Relaxed structures: P42/mnm CrO2(110) on I4/mmm Pt2Si(112)

4 cells of CrO2(110) on 3 of Pt2Si(112), with [001] along [1-10]; the film is strained by −1.9% and −4.5% in the plane and +3.5% along its normal. The learned potential PET-MAD placed the film on the substrate, for up to three pairs of terminations. DFT then relaxed up to 6 Å on each side of the interface, with the rest of the substrate held and the rest of the film rigid, and the same atoms of each slab alone.

The interface (32 Cr, 64 O, 36 Pt and 18 Si atoms), relaxed in r2SCAN+rVV10:
150
Lattice="0 5.569 0 -12.2293 0 0 0 0 38.4" pbc="T T F"
Si -9.815 2.789 7.234
Si -5.739 2.789 7.234
Si -1.663 2.789 7.234
Pt -11.853 1.43 7.347
Pt -7.777 1.43 7.347
Pt -3.7 1.43 7.347
Pt -11.852 4.143 7.35
Pt -7.776 4.143 7.35
Pt -3.699 4.143 7.35
Si -11.867 0.004 9.238
Si -7.79 0.004 9.238
Si -3.714 0.004 9.238
Pt -9.825 1.387 9.305
Pt -5.749 1.387 9.305
Pt -1.672 1.387 9.305
Pt -9.825 4.186 9.308
Pt -5.749 4.186 9.308
Pt -1.672 4.186 9.308
Pt -11.895 1.393 11.298
Pt -7.819 1.393 11.298
Pt -3.742 1.393 11.298
Si -9.859 2.785 11.291
Si -5.783 2.785 11.291
Si -1.706 2.785 11.291
Pt -11.896 4.177 11.298
Pt -7.819 4.177 11.298
Pt -3.743 4.177 11.298
Si -11.899 0.041 13.252
Pt -9.834 1.404 13.299
Pt -5.783 1.353 13.31
Pt -1.735 1.404 13.299
Pt -5.785 4.134 13.329
Pt -9.841 4.208 13.27
Pt -1.727 4.208 13.269
Si -7.794 5.563 13.357
Si -3.772 5.562 13.356
Pt -11.901 1.496 15.198
Pt -11.9 4.252 15.168
Si -9.85 2.841 15.28
Si -1.723 2.842 15.278
Pt -7.808 4.099 15.339
Pt -3.767 4.099 15.339
Pt -7.871 1.311 15.411
Pt -3.705 1.311 15.411
Si -5.787 2.642 15.358
Pt -10.065 4.449 17.098
Pt -1.51 4.448 17.096
Si -11.902 0.265 17.24
Pt -5.789 1.14 17.304
Pt -10.078 1.71 17.296
Pt -1.5 1.709 17.293
Pt -5.789 3.892 17.389
Si -7.69 5.328 17.442
Si -3.885 5.328 17.44
O -8.658 4.89 18.744
O -2.917 4.89 18.742
O -8.866 2.021 18.935
O -2.708 2.021 18.934
O -10.713 0.623 20.11
O -0.862 0.623 20.109
O -6.982 3.434 20.141
O -4.593 3.434 20.139
O -10.705 3.48 20.072
O -0.87 3.48 20.07
O -6.992 0.663 20.21
O -4.583 0.663 20.209
Cr -8.835 3.428 20.237
Cr -2.741 3.428 20.236
Cr -8.847 0.685 20.283
Cr -2.728 0.685 20.282
Cr -5.788 2.049 20.408
Cr -11.902 2.058 20.361
Cr -11.902 4.823 20.449
Cr -5.788 4.832 20.409
O -8.88 2.069 21.505
O -2.697 2.069 21.504
O -8.852 4.828 21.487
O -2.727 4.828 21.486
O -11.9 2.058 22.154
O -5.786 2.06 22.181
O -11.9 4.839 22.174
O -5.786 4.834 22.186
O -10.064 0.663 23.437
O -7.628 0.666 23.427
O -3.946 0.665 23.427
O -1.51 0.663 23.438
O -10.065 3.449 23.445
O -7.627 3.446 23.436
O -3.947 3.446 23.435
O -1.509 3.449 23.447
Cr -8.845 4.839 23.44
Cr -2.729 4.839 23.44
Cr -11.902 0.672 23.479
Cr -5.787 0.664 23.477
Cr -8.847 2.057 23.48
Cr -2.727 2.057 23.48
Cr -11.902 3.441 23.482
Cr -5.787 3.448 23.481
O -11.902 2.057 24.692
O -5.787 2.057 24.692
O -11.902 4.841 24.692
O -5.787 4.841 24.692
O -8.844 2.057 25.37
O -2.73 2.057 25.37
O -8.844 4.841 25.37
O -2.73 4.841 25.37
O -10.695 0.664 26.643
Cr -8.844 0.664 26.643
O -6.994 0.664 26.643
O -4.58 0.664 26.643
Cr -2.73 0.664 26.643
O -0.879 0.664 26.643
Cr -11.902 2.057 26.643
Cr -5.787 2.057 26.643
O -10.695 3.449 26.643
Cr -8.844 3.449 26.643
O -6.994 3.449 26.643
O -4.58 3.449 26.643
Cr -2.73 3.449 26.643
O -0.879 3.449 26.643
Cr -11.902 4.841 26.643
Cr -5.787 4.841 26.643
O -8.844 2.057 27.916
O -2.73 2.057 27.916
O -8.844 4.841 27.916
O -2.73 4.841 27.916
O -11.902 2.057 28.594
O -5.787 2.057 28.594
O -11.902 4.841 28.594
O -5.787 4.841 28.594
Cr -11.902 0.664 29.867
O -10.051 0.664 29.867
O -7.638 0.664 29.867
Cr -5.787 0.664 29.867
O -3.937 0.664 29.867
O -1.523 0.664 29.867
Cr -8.844 2.057 29.867
Cr -2.73 2.057 29.867
Cr -11.902 3.449 29.867
O -10.051 3.449 29.867
O -7.638 3.449 29.867
Cr -5.787 3.449 29.867
O -3.937 3.449 29.867
O -1.523 3.449 29.867
Cr -8.844 4.841 29.867
Cr -2.73 4.841 29.867
O -11.902 2.057 31.14
O -5.787 2.057 31.14
O -11.902 4.841 31.14
O -5.787 4.841 31.14

The strained slab of P42/mnm CrO2(110) alone (32 Cr and 64 O atoms), relaxed in r2SCAN+rVV10:
96
Lattice="0 5.569 0 -12.2293 0 0 0 0 25.6" pbc="T T F"
O -8.866 2.204 6.795
O -2.752 2.204 6.795
O -8.866 4.989 6.795
O -2.752 4.989 6.795
O -10.747 0.807 7.925
Cr -8.867 0.799 7.896
O -6.987 0.807 7.925
O -4.632 0.807 7.925
Cr -2.752 0.799 7.896
O -0.872 0.807 7.925
O -10.747 3.591 7.925
Cr -8.867 3.583 7.897
O -6.987 3.591 7.925
O -4.632 3.591 7.925
Cr -2.752 3.583 7.897
O -0.872 3.591 7.925
Cr -11.924 2.199 8.218
Cr -5.81 2.199 8.218
Cr -11.924 4.984 8.218
Cr -5.81 4.984 8.218
O -8.867 2.184 9.264
O -2.752 2.184 9.264
O -8.867 4.969 9.264
O -2.752 4.969 9.264
O -11.924 2.193 9.96
O -5.809 2.193 9.96
O -11.924 4.977 9.96
O -5.809 4.977 9.96
O -10.085 0.795 11.2
O -7.648 0.795 11.2
O -3.971 0.795 11.2
O -1.534 0.795 11.2
Cr -8.867 2.188 11.156
Cr -2.752 2.188 11.156
O -10.085 3.579 11.2
O -7.648 3.579 11.2
O -3.971 3.579 11.2
O -1.534 3.579 11.2
Cr -8.867 4.972 11.156
Cr -2.752 4.972 11.156
Cr -11.924 0.799 11.266
Cr -5.809 0.799 11.266
Cr -11.924 3.584 11.266
Cr -5.809 3.584 11.266
O -11.924 2.19 12.461
O -5.809 2.19 12.461
O -11.924 4.975 12.461
O -5.809 4.975 12.461
O -8.867 2.19 13.139
O -2.752 2.19 13.139
O -8.867 4.975 13.139
O -2.752 4.975 13.139
O -10.717 0.798 14.412
Cr -8.867 0.798 14.412
O -7.016 0.798 14.412
O -4.602 0.798 14.412
Cr -2.752 0.798 14.412
O -0.901 0.798 14.412
Cr -11.924 2.19 14.412
Cr -5.809 2.19 14.412
O -10.717 3.583 14.412
Cr -8.867 3.583 14.412
O -7.016 3.583 14.412
O -4.602 3.583 14.412
Cr -2.752 3.583 14.412
O -0.901 3.583 14.412
Cr -11.924 4.975 14.412
Cr -5.809 4.975 14.412
O -8.867 2.19 15.685
O -2.752 2.19 15.685
O -8.867 4.975 15.685
O -2.752 4.975 15.685
O -11.924 2.19 16.363
O -5.809 2.19 16.363
O -11.924 4.975 16.363
O -5.809 4.975 16.363
Cr -11.924 0.798 17.636
O -10.073 0.798 17.636
O -7.66 0.798 17.636
Cr -5.809 0.798 17.636
O -3.959 0.798 17.636
O -1.545 0.798 17.636
Cr -8.867 2.19 17.636
Cr -2.752 2.19 17.636
Cr -11.924 3.583 17.636
O -10.073 3.583 17.636
O -7.66 3.583 17.636
Cr -5.809 3.583 17.636
O -3.959 3.583 17.636
O -1.545 3.583 17.636
Cr -8.867 4.975 17.636
Cr -2.752 4.975 17.636
O -11.924 2.19 18.909
O -5.809 2.19 18.909
O -11.924 4.975 18.909
O -5.809 4.975 18.909
